Relaxed structures from a DFT study of these cases:
- an inhibitor layer of ethanol (bound by EtOH → C2H5O* + ½ H2) on bare Pt(111)
- a full inhibitor layer of ethanol (bound by EtOH → C2H5O* + ½ H2) on bare Pt(111)

They can include metastable forms and reference structures, such as a clean host or a free molecule. Learned potentials proposed many of the starting structures, and made any amorphous part.

A slab (Pt100), relaxed in r2SCAN+rVV10 with the first 50 atoms held:
100
Lattice="13.878 0 0 -6.939 12.0187 0 0 0 22.5" pbc="T T F"
Pt 0 1.602 6
Pt 2.776 1.602 6
Pt 5.551 1.602 6
Pt 8.327 1.602 6
Pt 11.102 1.602 6
Pt -1.388 4.006 6
Pt 1.388 4.006 6
Pt 4.163 4.006 6
Pt 6.939 4.006 6
Pt 9.715 4.006 6
Pt -2.776 6.41 6
Pt 0 6.41 6
Pt 2.776 6.41 6
Pt 5.551 6.41 6
Pt 8.327 6.41 6
Pt -4.163 8.814 6
Pt -1.388 8.814 6
Pt 1.388 8.814 6
Pt 4.163 8.814 6
Pt 6.939 8.814 6
Pt -5.551 11.217 6
Pt -2.776 11.217 6
Pt 0 11.217 6
Pt 2.776 11.217 6
Pt 5.551 11.217 6
Pt 1.388 0.801 8.266
Pt 4.163 0.801 8.266
Pt 6.939 0.801 8.266
Pt 9.715 0.801 8.266
Pt 12.49 0.801 8.266
Pt 0 3.205 8.266
Pt 2.776 3.205 8.266
Pt 5.551 3.205 8.266
Pt 8.327 3.205 8.266
Pt 11.102 3.205 8.266
Pt -1.388 5.609 8.266
Pt 1.388 5.609 8.266
Pt 4.163 5.609 8.266
Pt 6.939 5.609 8.266
Pt 9.715 5.609 8.266
Pt -2.776 8.012 8.266
Pt 0 8.012 8.266
Pt 2.776 8.012 8.266
Pt 5.551 8.012 8.266
Pt 8.327 8.012 8.266
Pt -4.163 10.416 8.266
Pt -1.388 10.416 8.266
Pt 1.388 10.416 8.266
Pt 4.163 10.416 8.266
Pt 6.939 10.416 8.266
Pt -1.384 2.401 10.51
Pt 1.391 2.402 10.51
Pt 4.166 2.402 10.51
Pt 6.942 2.402 10.51
Pt 9.718 2.402 10.51
Pt -2.772 4.805 10.51
Pt 0.003 4.806 10.51
Pt 2.778 4.806 10.51
Pt 5.554 4.805 10.51
Pt 8.33 4.805 10.51
Pt -4.161 7.209 10.51
Pt -1.385 7.209 10.51
Pt 1.391 7.209 10.509
Pt 4.167 7.209 10.51
Pt 6.942 7.209 10.51
Pt -5.548 9.613 10.51
Pt -2.772 9.613 10.51
Pt 0.003 9.613 10.509
Pt 2.779 9.613 10.509
Pt 5.554 9.613 10.51
Pt -6.936 12.017 10.51
Pt -4.16 12.016 10.51
Pt -1.384 12.016 10.51
Pt 1.391 12.017 10.51
Pt 4.166 12.017 10.51
Pt 0.004 1.6 12.788
Pt 2.779 1.6 12.788
Pt 5.555 1.6 12.788
Pt 8.33 1.6 12.788
Pt 11.106 1.6 12.788
Pt -1.384 4.003 12.788
Pt 1.391 4.003 12.788
Pt 4.167 4.004 12.788
Pt 6.943 4.004 12.788
Pt 9.718 4.004 12.788
Pt -2.772 6.407 12.788
Pt 0.004 6.407 12.789
Pt 2.779 6.407 12.788
Pt 5.555 6.407 12.788
Pt 8.33 6.407 12.788
Pt -4.16 8.811 12.788
Pt -1.384 8.811 12.788
Pt 1.391 8.811 12.79
Pt 4.167 8.811 12.788
Pt 6.942 8.811 12.788
Pt -5.548 11.215 12.788
Pt -2.772 11.215 12.788
Pt 0.004 11.214 12.788
Pt 2.779 11.215 12.789
Pt 5.555 11.215 12.788

A slab (C12H30O6Pt100), relaxed in r2SCAN+rVV10 with the first 50 atoms held:
148
Lattice="13.878 0 0 -6.939 12.0187 0 0 0 22.5" pbc="T T F"
Pt 0 1.602 6
Pt 2.776 1.602 6
Pt 5.551 1.602 6
Pt 8.327 1.602 6
Pt 11.102 1.602 6
Pt -1.388 4.006 6
Pt 1.388 4.006 6
Pt 4.163 4.006 6
Pt 6.939 4.006 6
Pt 9.715 4.006 6
Pt -2.776 6.41 6
Pt 0 6.41 6
Pt 2.776 6.41 6
Pt 5.551 6.41 6
Pt 8.327 6.41 6
Pt -4.163 8.814 6
Pt -1.388 8.814 6
Pt 1.388 8.814 6
Pt 4.163 8.814 6
Pt 6.939 8.814 6
Pt -5.551 11.217 6
Pt -2.776 11.217 6
Pt 0 11.217 6
Pt 2.776 11.217 6
Pt 5.551 11.217 6
Pt 1.388 0.801 8.266
Pt 4.163 0.801 8.266
Pt 6.939 0.801 8.266
Pt 9.715 0.801 8.266
Pt 12.49 0.801 8.266
Pt 0 3.205 8.266
Pt 2.776 3.205 8.266
Pt 5.551 3.205 8.266
Pt 8.327 3.205 8.266
Pt 11.102 3.205 8.266
Pt -1.388 5.609 8.266
Pt 1.388 5.609 8.266
Pt 4.163 5.609 8.266
Pt 6.939 5.609 8.266
Pt 9.715 5.609 8.266
Pt -2.776 8.012 8.266
Pt 0 8.012 8.266
Pt 2.776 8.012 8.266
Pt 5.551 8.012 8.266
Pt 8.327 8.012 8.266
Pt -4.163 10.416 8.266
Pt -1.388 10.416 8.266
Pt 1.388 10.416 8.266
Pt 4.163 10.416 8.266
Pt 6.939 10.416 8.266
Pt 0.005 0.021 10.54
Pt 5.541 0.021 10.532
Pt 8.33 0.004 10.488
Pt 11.117 -0.001 10.49
Pt -1.359 2.403 10.532
Pt 1.386 2.405 10.536
Pt 4.17 2.394 10.542
Pt 6.919 2.389 10.54
Pt 9.719 2.425 10.517
Pt 0.004 4.816 10.497
Pt 2.792 4.821 10.538
Pt 5.569 4.792 10.49
Pt 8.343 4.79 10.538
Pt 11.092 4.799 10.524
Pt -4.162 7.216 10.5
Pt -1.384 7.231 10.53
Pt 1.404 7.201 10.528
Pt 4.164 7.195 10.519
Pt 6.953 7.228 10.526
Pt -2.765 9.615 10.528
Pt -0.019 9.61 10.509
Pt 2.793 9.604 10.509
Pt 8.303 9.617 10.532
Pt -4.17 12.015 10.5
Pt 5.553 9.586 10.575
Pt 11.101 1.608 12.748
Pt 5.594 6.366 12.734
Pt 1.361 8.837 12.744
Pt 2.77 1.613 12.784
Pt 8.338 1.612 12.773
Pt -1.38 4.036 12.766
Pt 1.413 4.024 12.778
Pt 4.174 3.996 12.789
Pt 6.954 3.995 12.79
Pt -2.777 6.417 12.77
Pt -0.004 6.418 12.775
Pt 8.353 6.4 12.777
Pt -4.157 8.816 12.773
Pt 4.192 8.815 12.833
Pt -5.542 11.222 12.787
Pt -2.791 11.219 12.777
Pt 0.002 11.219 12.751
Pt 2.777 11.234 12.762
Pt 5.559 11.231 12.781
Pt 2.788 6.442 12.945
Pt -0.016 1.635 13.004
Pt 5.561 1.581 13.016
Pt 9.731 3.999 13.024
Pt -1.393 8.827 13.011
Pt 6.965 8.817 13.027
C 2.949 6.998 14.931
H 12.18 0.402 15.048
H 6.685 6.755 15.037
O 3.828 8.117 15.016
C 5.714 1.491 15.088
C -0.18 1.613 15.072
C 9.89 3.951 15.12
C 7.111 8.657 15.085
C -1.432 8.957 15.111
H 7.522 0.778 15.176
H 10.884 4.396 15.25
H 1.956 7.384 15.18
H 4.744 7.8 15.244
H 8.182 8.487 15.237
H -2.342 9.554 15.25
H 0.528 0.815 15.328
H 6.103 2.49 15.319
H 10.716 2.23 15.446
H -2.419 7.071 15.412
H -0.391 10.568 15.426
H 4.011 0.235 15.502
O 6.64 0.514 15.495
O 12.395 1.25 15.48
H 3.667 1.971 15.507
H 1.19 3.204 15.488
H -0.506 3.71 15.456
H 4.349 5.46 15.529
H 8.854 5.8 15.453
H -0.651 6.986 15.51
O 9.849 2.655 15.593
H 7.819 4.36 15.562
O 6.387 7.526 15.558
O -0.312 9.607 15.58
H 5.571 10.064 15.643
H 7.217 10.73 15.573
C 4.407 1.216 15.781
C 0.174 2.906 15.753
C 8.811 4.761 15.789
H 2.648 5.065 15.786
C 3.381 5.87 15.832
C -1.525 7.598 15.753
C 6.624 9.858 15.849
H 0.109 2.771 16.84
H -1.57 7.725 16.841
H 4.564 1.236 16.866
H 8.963 4.726 16.874
H 3.451 6.23 16.865
H 6.738 9.675 16.924
